Relaxed surfaces of GaTi17O36 (Cmmm)

Miller indices refer to the conventional cell with roughly a = 6.5 Å, b = 19.5 Å, c = 8.9 Å. A slab's termination, or an adsorbate's site, needn't be the most stable one. Unless it was free, the lattice is the bulk crystal's, which may come from another functional.

A (010) slab (1 Ga, 36 O and 17 Ti atoms), relaxed in r2SCAN with the first 33 atoms held:
54
Lattice="6.49 0 0 0 8.8732 0 0 0 23.746" pbc="T T F"
O 0 1.477 6.125
O 0 4.437 6.137
O 0 7.396 6.125
Ti 0 0 7.225
O 2.041 0 7.197
O 4.449 0 7.197
Ti 0 2.944 7.2
O 2.041 2.956 7.204
O 4.449 2.956 7.204
Ti 0 5.929 7.2
O 2.041 5.917 7.204
O 4.449 5.917 7.204
Ti 3.245 1.482 7.492
Ti 3.245 4.437 7.514
Ti 3.245 7.391 7.492
O 0 1.476 8.646
O 0 7.397 8.646
O 0 4.437 8.662
O 3.245 1.482 9.337
O 3.245 4.437 9.34
O 3.245 7.392 9.337
O 1.271 0 10.604
Ti 3.245 0 10.559
O 5.219 0 10.604
Ti 0 1.481 10.633
O 1.269 2.958 10.611
O 5.221 2.958 10.611
Ti 0 4.437 10.563
O 1.269 5.915 10.611
O 5.221 5.915 10.611
Ti 0 7.392 10.633
Ti 3.245 2.958 10.659
Ti 3.245 5.915 10.659
O 3.245 4.437 11.847
O 3.245 1.466 11.867
O 3.245 7.408 11.867
O 0 1.468 12.539
O 0 7.405 12.539
O 0 4.437 12.564
Ti 3.245 1.491 13.73
Ti 3.245 7.383 13.73
Ga 3.245 4.437 13.784
Ti 0 0 14.021
O 2.033 0 14.016
O 4.457 0 14.016
O 2.027 2.936 14.006
O 4.463 2.936 14.006
Ti 0 2.976 14.01
Ti 0 5.898 14.01
O 2.027 5.937 14.006
O 4.463 5.937 14.006
O 0 1.476 15.083
O 0 4.437 15.1
O 0 7.397 15.083

A (010) slab with F added as an adsorbate (1 F, 1 Ga, 36 O and 17 Ti atoms), relaxed in r2SCAN with the first 33 atoms held:
55
Lattice="6.49 0 0 0 8.8732 0 0 0 23.746" pbc="T T F"
O 0 4.437 6.145
O 0 1.475 6.163
O 0 7.398 6.163
Ti 0 0 7.227
O 2.034 0 7.223
O 4.456 0 7.223
O 2.027 2.934 7.225
O 4.463 2.934 7.225
Ti 0 2.975 7.237
Ti 0 5.898 7.237
O 2.027 5.939 7.225
O 4.463 5.939 7.225
Ga 3.245 4.437 7.447
Ti 3.245 1.491 7.509
Ti 3.245 7.382 7.509
O 0 1.469 8.707
O 0 4.437 8.681
O 0 7.404 8.707
O 3.245 1.474 9.37
O 3.245 4.437 9.371
O 3.245 7.399 9.37
O 1.271 0 10.642
O 5.219 0 10.642
Ti 0 1.481 10.613
O 1.269 2.958 10.635
Ti 3.245 2.958 10.587
O 5.221 2.958 10.635
O 1.269 5.915 10.635
Ti 3.245 5.915 10.587
O 5.221 5.915 10.635
Ti 0 7.392 10.613
Ti 3.245 0 10.687
Ti 0 4.437 10.683
O 3.245 1.506 11.899
O 3.245 4.423 11.883
O 3.245 7.414 11.861
O 0 1.491 12.58
O 0 4.43 12.571
O 0 7.399 12.576
Ti 3.245 1.485 13.733
Ti 3.245 4.459 13.706
Ti 0 0.029 14.013
O 2.017 0.053 13.982
O 4.473 0.053 13.982
O 2.029 2.973 14.024
O 4.461 2.973 14.024
Ti 0 5.945 14.032
O 2.018 5.893 13.971
O 4.472 5.893 13.971
Ti 0 2.974 14.056
Ti 3.245 7.404 14.181
O 0 1.49 15.115
O 0 4.456 15.11
O 0 7.411 15.096
F 3.245 7.404 15.929

A (010) slab with F added as an adsorbate (1 F, 1 Ga, 36 O and 17 Ti atoms), relaxed in r2SCAN with the first 33 atoms held:
55
Lattice="6.49 0 0 0 8.8732 0 0 0 23.746" pbc="T T F"
O 0 1.477 6.125
O 0 4.437 6.137
O 0 7.396 6.125
Ti 0 0 7.225
O 2.041 0 7.197
O 4.449 0 7.197
Ti 0 2.944 7.2
O 2.041 2.956 7.204
O 4.449 2.956 7.204
Ti 0 5.929 7.2
O 2.041 5.917 7.204
O 4.449 5.917 7.204
Ti 3.245 1.482 7.492
Ti 3.245 4.437 7.514
Ti 3.245 7.391 7.492
O 0 1.476 8.646
O 0 7.397 8.646
O 0 4.437 8.662
O 3.245 1.482 9.337
O 3.245 4.437 9.34
O 3.245 7.392 9.337
O 1.271 0 10.604
Ti 3.245 0 10.559
O 5.219 0 10.604
Ti 0 1.481 10.633
O 1.269 2.958 10.611
O 5.221 2.958 10.611
Ti 0 4.437 10.563
O 1.269 5.915 10.611
O 5.221 5.915 10.611
Ti 0 7.392 10.633
Ti 3.245 2.958 10.659
Ti 3.245 5.915 10.659
O 3.245 4.409 11.838
O 3.245 7.404 11.805
O 3.245 1.478 11.855
O 0 1.476 12.532
O 0 7.402 12.532
O 0 4.42 12.551
Ti 3.245 1.45 13.703
Ga 3.245 4.422 13.752
O 2.004 5.893 13.941
O 4.486 5.893 13.941
O 2.012 0.028 13.961
O 4.478 0.028 13.961
O 2.021 2.929 13.999
O 4.469 2.929 13.999
Ti 0 2.964 14.008
Ti 0 5.885 13.985
Ti 0 8.861 14
Ti 3.245 7.359 14.194
O 0 1.468 15.078
O 0 4.431 15.092
O 0 7.386 15.061
F 3.245 7.395 15.94

A (130) slab (2 Ga, 72 O and 34 Ti atoms), relaxed in r2SCAN with the first 54 atoms held:
108
Lattice="8.8732 0 0 0 13.7781 0 0 0 23.4072" pbc="T T F"
O 2.936 2.805 6.08
O 5.937 2.805 6.08
O 0 2.894 6.064
O 0 7.439 6.072
O 2.958 7.47 6.087
O 5.915 7.47 6.087
O 0 12.033 6.075
O 2.961 12.032 6.072
O 5.912 12.032 6.072
Ti 1.478 2.389 7.027
Ti 7.395 2.389 7.027
Ti 4.437 11.541 7.046
Ga 4.437 2.282 7.102
Ti 1.483 6.955 7.05
Ti 4.437 6.973 7.071
Ti 7.39 6.955 7.05
Ti 1.48 11.552 7.055
Ti 7.393 11.552 7.055
O 0 1.179 7.857
O 2.953 1.19 7.876
O 5.92 1.19 7.876
O 0 5.786 7.865
O 2.955 5.792 7.854
O 5.918 5.792 7.854
O 0 10.371 7.855
O 2.955 10.375 7.859
O 5.919 10.375 7.859
O 1.478 3.605 8.438
O 7.395 3.605 8.438
O 1.482 8.184 8.428
O 4.437 8.194 8.44
O 7.391 8.184 8.428
O 1.479 12.781 8.419
O 4.437 12.778 8.424
O 7.394 12.781 8.419
O 4.437 3.604 8.48
Ti 0 0 9.308
Ti 2.981 0 9.308
Ti 5.892 0 9.308
Ti 0 4.631 9.346
Ti 2.958 4.56 9.276
Ti 5.915 4.56 9.276
Ti 0 9.147 9.27
Ti 2.958 9.218 9.34
Ti 5.915 9.218 9.34
O 1.469 0.908 10.214
O 4.437 0.902 10.209
O 7.404 0.908 10.214
O 1.482 5.496 10.21
O 4.437 5.494 10.208
O 7.392 5.496 10.21
O 1.474 10.079 10.2
O 4.437 10.078 10.199
O 7.399 10.079 10.2
O 0 12.355 10.745
O 2.94 12.365 10.737
O 5.933 12.365 10.737
O 0 3.171 10.79
O 2.95 3.17 10.794
O 5.923 3.17 10.794
O 0 7.753 10.763
O 2.955 7.757 10.767
O 5.918 7.757 10.767
Ti 4.437 6.912 11.636
Ti 1.502 11.556 11.638
Ti 7.372 11.556 11.638
Ti 1.477 2.329 11.67
Ti 7.396 2.329 11.67
Ti 4.437 2.358 11.674
Ti 1.48 6.935 11.661
Ti 7.393 6.935 11.661
Ga 4.437 11.494 11.66
O 0 1.303 12.55
O 2.958 1.299 12.527
O 5.915 1.299 12.527
O 0 5.886 12.529
O 2.957 5.888 12.532
O 5.916 5.888 12.532
O 0 10.488 12.51
O 2.954 10.481 12.517
O 5.919 10.481 12.517
O 1.48 3.498 13.129
O 4.437 3.501 13.12
O 7.393 3.498 13.129
O 1.474 8.09 13.097
O 4.437 8.092 13.088
O 7.399 8.09 13.097
O 1.469 12.684 13.094
O 7.404 12.684 13.094
O 4.437 12.7 13.152
Ti 0 0.081 13.935
Ti 2.988 0.074 13.899
Ti 5.885 0.074 13.899
Ti 0 4.689 13.912
Ti 2.953 4.692 13.919
Ti 5.921 4.692 13.919
Ti 0 9.304 13.893
Ti 2.962 9.295 13.887
Ti 5.911 9.295 13.887
O 1.486 0.538 14.897
O 7.387 0.538 14.897
O 4.437 0.651 14.872
O 1.477 5.194 14.887
O 4.437 5.179 14.89
O 7.396 5.194 14.887
O 1.479 9.784 14.865
O 4.437 9.787 14.862
O 7.394 9.784 14.865

A (130) slab (2 Ga, 72 O and 34 Ti atoms), relaxed in r2SCAN with the first 54 atoms held:
108
Lattice="8.8732 0 0 0 13.7781 0 0 0 23.4072" pbc="T T F"
O 1.483 0.528 6.072
O 7.39 0.528 6.072
O 4.437 0.623 6.091
O 4.437 5.148 6.066
O 1.472 5.164 6.073
O 7.401 5.164 6.073
O 1.481 9.743 6.077
O 7.392 9.743 6.077
O 4.437 9.762 6.086
Ti 0 0.065 7.038
Ti 2.946 4.672 7.038
Ti 5.927 4.672 7.038
Ti 0 9.272 7.041
Ti 2.984 0.055 7.066
Ti 5.889 0.055 7.066
Ti 0 4.653 7.065
Ti 2.97 9.262 7.068
Ti 5.903 9.262 7.068
O 1.484 3.487 7.85
O 4.437 3.489 7.841
O 7.39 3.487 7.85
O 4.437 12.69 7.816
O 1.472 8.069 7.854
O 4.437 8.073 7.866
O 7.401 8.069 7.854
O 1.469 12.662 7.861
O 7.404 12.662 7.861
O 0 1.306 8.418
O 2.957 1.304 8.432
O 5.916 1.304 8.432
O 0 5.884 8.428
O 2.958 5.887 8.422
O 5.915 5.887 8.422
O 0 10.473 8.432
O 2.956 10.471 8.426
O 5.918 10.471 8.426
Ti 1.481 2.285 9.317
Ti 4.437 2.335 9.268
Ti 7.392 2.285 9.317
Ti 1.481 6.907 9.288
Ti 4.437 6.857 9.338
Ti 7.392 6.907 9.288
Ti 1.5 11.485 9.303
Ga 4.437 11.485 9.303
Ti 7.374 11.485 9.303
O 0 3.204 10.196
O 2.958 3.198 10.2
O 5.915 3.198 10.2
O 0 7.784 10.208
O 2.958 7.788 10.202
O 5.915 7.788 10.202
O 0 12.387 10.206
O 2.932 12.396 10.214
O 5.941 12.396 10.214
O 4.437 0.865 10.747
O 1.467 0.878 10.761
O 7.406 0.878 10.761
O 1.482 5.47 10.761
O 4.437 5.475 10.767
O 7.391 5.47 10.761
O 1.473 10.05 10.77
O 4.437 10.081 10.759
O 7.4 10.05 10.77
Ti 2.967 0.025 11.608
Ti 5.906 0.025 11.608
Ti 0 4.679 11.627
Ti 2.965 9.254 11.638
Ti 5.908 9.254 11.638
Ti 0 0.044 11.685
Ti 2.975 4.604 11.706
Ti 5.898 4.604 11.706
Ti 0 9.221 11.664
O 1.483 3.615 12.527
O 4.437 3.605 12.479
O 7.39 3.615 12.527
O 1.483 8.195 12.525
O 4.437 8.203 12.512
O 7.39 8.195 12.525
O 1.477 12.78 12.531
O 4.437 12.784 12.521
O 7.396 12.78 12.531
O 0 1.191 13.118
O 2.948 1.201 13.062
O 5.925 1.201 13.062
O 0 5.814 13.106
O 2.959 5.812 13.12
O 5.914 5.812 13.12
O 0 10.39 13.107
O 2.957 10.396 13.103
O 5.916 10.396 13.103
Ga 4.437 2.27 13.841
Ti 1.483 2.409 13.932
Ti 7.39 2.409 13.932
Ti 1.479 6.996 13.907
Ti 4.437 7.007 13.904
Ti 7.394 6.996 13.907
Ti 1.48 11.579 13.91
Ti 4.437 11.585 13.906
Ti 7.393 11.579 13.91
O 2.947 2.791 14.883
O 5.926 2.791 14.883
O 0 2.918 14.889
O 0 7.492 14.881
O 2.959 7.507 14.875
O 5.914 7.507 14.875
O 0 12.064 14.886
O 2.959 12.068 14.882
O 5.914 12.068 14.882

A (130) slab with F added as an adsorbate (1 F, 2 Ga, 72 O and 34 Ti atoms), relaxed in r2SCAN with the first 54 atoms held:
109
Lattice="8.8732 0 0 0 13.7781 0 0 0 23.4072" pbc="T T F"
O 1.483 0.528 6.072
O 7.39 0.528 6.072
O 4.437 0.623 6.091
O 4.437 5.148 6.066
O 1.472 5.164 6.073
O 7.401 5.164 6.073
O 1.481 9.743 6.077
O 7.392 9.743 6.077
O 4.437 9.762 6.086
Ti 0 0.065 7.038
Ti 2.946 4.672 7.038
Ti 5.927 4.672 7.038
Ti 0 9.272 7.041
Ti 2.984 0.055 7.066
Ti 5.889 0.055 7.066
Ti 0 4.653 7.065
Ti 2.97 9.262 7.068
Ti 5.903 9.262 7.068
O 1.484 3.487 7.85
O 4.437 3.489 7.841
O 7.39 3.487 7.85
O 4.437 12.69 7.816
O 1.472 8.069 7.854
O 4.437 8.073 7.866
O 7.401 8.069 7.854
O 1.469 12.662 7.861
O 7.404 12.662 7.861
O 0 1.306 8.418
O 2.957 1.304 8.432
O 5.916 1.304 8.432
O 0 5.884 8.428
O 2.958 5.887 8.422
O 5.915 5.887 8.422
O 0 10.473 8.432
O 2.956 10.471 8.426
O 5.918 10.471 8.426
Ti 1.481 2.285 9.317
Ti 4.437 2.335 9.268
Ti 7.392 2.285 9.317
Ti 1.481 6.907 9.288
Ti 4.437 6.857 9.338
Ti 7.392 6.907 9.288
Ti 1.5 11.485 9.303
Ga 4.437 11.485 9.303
Ti 7.374 11.485 9.303
O 0 3.204 10.196
O 2.958 3.198 10.2
O 5.915 3.198 10.2
O 0 7.784 10.208
O 2.958 7.788 10.202
O 5.915 7.788 10.202
O 0 12.387 10.206
O 2.932 12.396 10.214
O 5.941 12.396 10.214
O 7.426 0.885 10.745
O 4.432 10.098 10.744
O 1.499 0.888 10.813
O 4.415 0.889 10.784
O 1.481 5.459 10.757
O 4.429 5.463 10.773
O 7.373 5.464 10.761
O 1.474 10.078 10.766
O 7.4 10.059 10.752
Ti 5.928 0.091 11.54
Ti 8.864 4.696 11.617
Ti 5.907 9.287 11.649
Ti 2.934 13.614 11.582
Ti 2.969 4.625 11.687
Ti 5.902 4.622 11.686
Ti 2.965 9.291 11.662
Ti 8.871 9.258 11.686
Ti 0.067 13.682 11.664
O 1.458 3.62 12.549
O 4.412 3.632 12.531
O 4.43 8.225 12.514
O 7.39 8.221 12.531
O 1.488 12.801 12.534
O 7.399 12.819 12.505
O 4.438 12.864 12.546
O 7.382 3.636 12.558
O 1.483 8.248 12.557
O 6.014 1.224 13.101
O 8.832 1.246 13.122
O 2.914 1.372 13.065
O 0.006 5.847 13.066
O 2.93 5.826 13.097
O 5.906 5.825 13.105
O 5.911 10.436 13.077
O 8.827 10.448 13.081
O 3.004 10.462 13.074
Ti 1.277 2.308 13.776
Ga 4.684 2.319 13.787
Ti 1.474 7.028 13.927
Ti 4.437 7.016 13.893
Ti 7.384 7.005 13.9
Ti 4.434 11.641 13.916
Ti 7.404 11.638 13.899
Ti 7.375 2.476 13.986
Ti 1.481 11.334 14.253
O 3.045 1.661 14.541
O 0.049 2.969 14.913
O 2.972 7.436 14.907
O 8.85 7.423 14.913
O 5.906 7.515 14.868
O 5.921 12.098 14.882
O 2.996 12.168 14.89
O 8.841 12.188 14.868
O 5.958 2.952 14.957
F 1.471 9.922 15.319

A (130) slab (2 Ga, 72 O and 34 Ti atoms), relaxed in r2SCAN with the first 54 atoms held:
108
Lattice="8.8732 0 0 0 13.7781 0 0 0 23.4072" pbc="T T F"
O 1.483 0.528 6.072
O 7.39 0.528 6.072
O 4.437 0.623 6.091
O 4.437 5.148 6.066
O 1.472 5.164 6.073
O 7.401 5.164 6.073
O 1.481 9.743 6.077
O 7.392 9.743 6.077
O 4.437 9.762 6.086
Ti 0 0.065 7.038
Ti 2.946 4.672 7.038
Ti 5.927 4.672 7.038
Ti 0 9.272 7.041
Ti 2.984 0.055 7.066
Ti 5.889 0.055 7.066
Ti 0 4.653 7.065
Ti 2.97 9.262 7.068
Ti 5.903 9.262 7.068
O 1.484 3.487 7.85
O 4.437 3.489 7.841
O 7.39 3.487 7.85
O 4.437 12.69 7.816
O 1.472 8.069 7.854
O 4.437 8.073 7.866
O 7.401 8.069 7.854
O 1.469 12.662 7.861
O 7.404 12.662 7.861
O 0 1.306 8.418
O 2.957 1.304 8.432
O 5.916 1.304 8.432
O 0 5.884 8.428
O 2.958 5.887 8.422
O 5.915 5.887 8.422
O 0 10.473 8.432
O 2.956 10.471 8.426
O 5.918 10.471 8.426
Ti 1.481 2.285 9.317
Ti 4.437 2.335 9.268
Ti 7.392 2.285 9.317
Ti 1.481 6.907 9.288
Ti 4.437 6.857 9.338
Ti 7.392 6.907 9.288
Ti 1.5 11.485 9.303
Ga 4.437 11.485 9.303
Ti 7.374 11.485 9.303
O 0 3.204 10.196
O 2.958 3.198 10.2
O 5.915 3.198 10.2
O 0 7.784 10.208
O 2.958 7.788 10.202
O 5.915 7.788 10.202
O 0 12.387 10.206
O 2.932 12.396 10.214
O 5.941 12.396 10.214
O 1.507 0.884 10.846
O 7.394 0.852 10.773
O 1.487 5.46 10.792
O 4.434 5.468 10.786
O 7.397 5.462 10.779
O 1.471 10.073 10.776
O 4.436 10.098 10.763
O 7.405 10.063 10.785
O 4.391 0.892 10.886
Ti 2.961 13.641 11.544
Ti 0.001 4.674 11.631
Ti 2.964 9.247 11.628
Ti 5.908 9.252 11.628
Ti 5.907 13.773 11.629
Ti 8.856 13.76 11.604
Ti 2.98 4.615 11.688
Ti 5.915 4.628 11.682
Ti 0 9.213 11.663
O 1.506 3.546 12.526
O 4.427 3.58 12.481
O 1.485 8.183 12.511
O 4.437 8.195 12.499
O 7.391 8.187 12.519
O 1.471 12.765 12.538
O 7.406 12.77 12.534
O 7.394 3.607 12.55
O 4.417 12.794 12.572
O 6.012 1.188 13.144
O 8.809 1.23 13.076
O 0.01 5.787 13.122
O 2.958 5.773 13.149
O 5.909 5.799 13.118
O 0.009 10.371 13.135
O 2.957 10.392 13.086
O 5.91 10.384 13.115
O 2.577 0.805 13.645
Ti 1.309 2.272 13.785
Ga 4.768 2.386 13.812
Ti 1.48 6.995 13.896
Ti 4.437 7.008 13.891
Ti 7.395 6.992 13.9
Ti 1.476 11.546 13.932
Ti 4.439 11.54 13.939
Ti 7.397 11.559 13.915
Ti 7.415 2.452 13.976
O 3.132 1.88 14.507
O 0.077 2.874 14.94
O 0.001 7.488 14.874
O 2.961 7.506 14.867
O 5.914 7.5 14.868
O 2.96 11.942 14.945
O 5.921 12.043 14.9
O 8.872 12.063 14.893
O 6.031 2.991 14.974
